Relaxed structures: PtAg5

In PtAg5, every Ag atom was replaced by Cu, Rh or Cd. Each began in the structure of PtAg5, and the atoms and the lattice relaxed within its symmetry.

PtCu5 (P-62m), relaxed in PBEsol:
{"group": "P-62m", "cell": {"a": 4.458, "c": 4.205}, "sites": [["Cu", "2c", "1/3", "2/3", 0], ["Cu", "3g", 0, 0.6616, 0.5], ["Pt", "1a", 0, 0, 0]]}

PtCd5 (P-62m), relaxed in PBEsol (doubtful: two programs disagree under PBEsol):
{"group": "P-62m", "cell": {"a": 5.223, "c": 4.754}, "sites": [["Cd", "2c", "1/3", "2/3", 0], ["Cd", "3g", 0, 0.6784, 0.5], ["Pt", "1a", 0, 0, 0]]}

PtCd5 (P-62m), held on the lattice of PtAg5, relaxed in r2SCAN:
{"group": "P-62m", "cell": {"a": 4.974, "c": 4.726}, "sites": [["Cd", "2c", "1/3", "2/3", 0], ["Cd", "3g", 0, 0.6728, 0.5], ["Pt", "1a", 0, 0, 0]]}

PtCd5 (P-62m), held on the lattice of PtAg5, relaxed in PBEsol:
{"group": "P-62m", "cell": {"a": 4.92, "c": 4.67}, "sites": [["Cd", "2c", "1/3", "2/3", 0], ["Cd", "3g", 0, 0.672, 0.5], ["Pt", "1a", 0, 0, 0]]}
